Relaxed structures: GaAs0.3125P0.6875/Al0.75Ga0.25P on AlAs0.125P0.875(001)

Each layer is strained to the substrate's lattice, and an alloy is one quasirandom cell.

Bulk GaAs0.3125P0.6875, strained in its (001) plane (5 As, 16 Ga and 11 P atoms), relaxed in r2SCAN+rVV10:
32
Lattice="7.7626 0 0 0 7.7626 0 0 0 11.0209" pbc="T T T"
Ga 3.929 0 0.64
Ga 7.713 0.007 0.648
Ga 3.883 3.881 0.668
Ga 7.76 3.874 0.677
As 1.946 0.008 2.031
P 5.815 0.008 2.03
P 1.948 3.871 2.031
P 5.815 3.873 2.031
Ga 5.781 1.935 3.396
Ga 1.984 1.983 3.445
Ga 1.943 5.778 3.405
Ga 5.82 5.827 3.357
P 3.898 1.939 4.822
As 7.748 1.938 4.822
As 3.897 5.825 4.822
As 7.747 5.825 4.821
Ga 3.884 0.042 6.239
Ga 3.932 3.839 6.207
Ga 7.713 3.88 6.247
Ga 7.761 0.002 6.277
P 1.949 0.007 7.615
P 5.814 0.007 7.614
As 1.95 3.876 7.611
P 5.813 3.875 7.612
Ga 1.941 1.9 9.012
Ga 5.821 1.946 8.966
Ga 5.814 5.817 8.957
Ga 1.947 5.864 9.004
P 3.896 1.942 10.332
P 7.748 1.942 10.331
P 3.895 5.821 10.333
P 7.747 5.82 10.332

Bulk Al0.75Ga0.25P, strained in its (001) plane (12 Al, 4 Ga and 16 P atoms), relaxed in r2SCAN+rVV10:
32
Lattice="7.7626 0 0 0 7.7626 0 0 0 10.8489" pbc="T T T"
Al 3.883 0 0.678
Al 7.761 0 0.677
Ga 3.882 3.88 0.676
Al 7.761 3.881 0.676
P 1.942 0.001 2.034
P 5.821 0 2.036
P 1.941 3.88 2.035
P 5.821 3.881 2.036
Al 1.942 1.941 3.392
Al 5.821 1.941 3.392
Al 1.941 5.822 3.392
Al 5.821 5.822 3.391
P 0 1.942 4.746
P 3.882 1.941 4.746
P 3.882 5.822 4.747
P 7.761 5.821 4.747
Al 0.001 0.002 6.102
Ga 3.882 0.001 6.103
Al 0 3.88 6.103
Ga 3.882 3.88 6.104
P 1.942 0 7.46
P 5.821 -0.001 7.46
P 1.941 3.882 7.459
P 5.822 3.882 7.458
Al 1.943 1.942 8.812
Ga 5.819 1.942 8.813
Al 1.943 5.821 8.813
Al 5.818 5.821 8.816
P 0 1.941 10.168
P 3.881 1.94 10.17
P 0 5.822 10.168
P 3.881 5.822 10.171

A superlattice of the two layers (19 Al, 9 As, 29 Ga and 39 P atoms), relaxed in r2SCAN:
96
Lattice="7.7626 0 0 0 7.7626 0 0 0 32.8049" pbc="T T T"
Ga 3.918 0 0.635
Ga 7.724 0.012 0.651
Ga 3.884 3.88 0.685
Ga 7.76 3.868 0.703
As 1.948 0.01 2.044
P 5.812 0.01 2.021
P 1.95 3.87 2.048
P 5.813 3.871 2.048
Ga 5.78 1.929 3.402
Ga 1.943 5.779 3.413
Ga 5.818 5.834 3.359
Ga 1.987 1.982 3.456
P 3.9 1.936 4.829
As 7.748 1.936 4.825
As 3.897 5.826 4.826
As 7.745 5.826 4.824
Ga 3.884 0.041 6.242
Ga 3.933 3.84 6.208
Ga 7.709 3.88 6.247
Ga 7.761 0.002 6.278
P 1.948 0.007 7.613
P 5.815 0.006 7.613
As 1.948 3.876 7.609
P 5.812 3.875 7.613
Ga 1.94 1.899 9.009
Ga 5.821 1.945 8.963
Ga 5.813 5.817 8.955
Ga 1.947 5.864 9.001
P 3.896 1.939 10.327
P 7.747 1.939 10.326
P 3.895 5.823 10.328
P 7.746 5.823 10.328
Ga 3.932 0 11.658
Ga 7.709 0.008 11.668
Ga 3.883 3.881 11.677
Ga 7.76 3.873 11.685
As 1.947 0.008 13.042
P 1.946 3.871 13.034
P 5.815 3.873 13.035
P 5.814 0.009 13.059
Ga 1.984 1.986 14.448
Ga 5.781 1.95 14.413
Ga 1.94 5.774 14.408
Ga 5.82 5.814 14.373
P 3.89 1.951 15.83
As 7.755 1.951 15.833
As 3.889 5.818 15.831
As 7.753 5.811 15.835
Al 3.882 0.046 17.227
Ga 3.894 3.844 17.239
Al 0.001 0.003 17.265
Al 7.755 3.878 17.284
P 1.952 0.008 18.601
P 5.811 0.008 18.602
P 1.955 3.874 18.605
P 5.812 3.874 18.623
Al 1.944 1.941 19.964
Al 5.821 1.937 19.97
Al 1.952 5.822 19.951
Al 5.812 5.826 19.956
P 0.002 1.94 21.313
P 3.881 1.939 21.316
P 0.001 5.822 21.297
P 3.881 5.824 21.314
Ga 3.882 0.001 22.668
Al 0.001 3.883 22.658
Ga 3.882 3.881 22.666
Al 0.002 7.76 22.66
P 1.939 3.883 24.015
P 5.824 3.883 24.015
P 1.941 7.761 24.017
P 5.823 7.76 24.016
Al 1.942 1.941 25.362
Ga 5.817 1.941 25.365
Al 1.943 5.822 25.366
Al 5.818 5.821 25.369
P 0.001 1.938 26.715
P 3.879 1.937 26.72
P 0.001 5.824 26.715
P 3.88 5.825 26.719
Al 7.762 0 28.071
Al 0.002 3.881 28.061
Ga 3.879 3.881 28.067
Al 3.883 7.761 28.079
P 1.937 3.882 29.424
P 5.825 3.883 29.409
P 1.938 7.762 29.43
P 5.825 7.76 29.431
Al 1.941 1.944 30.777
Al 5.821 1.952 30.765
Al 1.937 5.818 30.784
Al 5.826 5.809 30.773
P 3.887 1.953 32.114
P 7.756 1.955 32.117
P 3.887 5.809 32.117
P 7.757 5.808 32.139
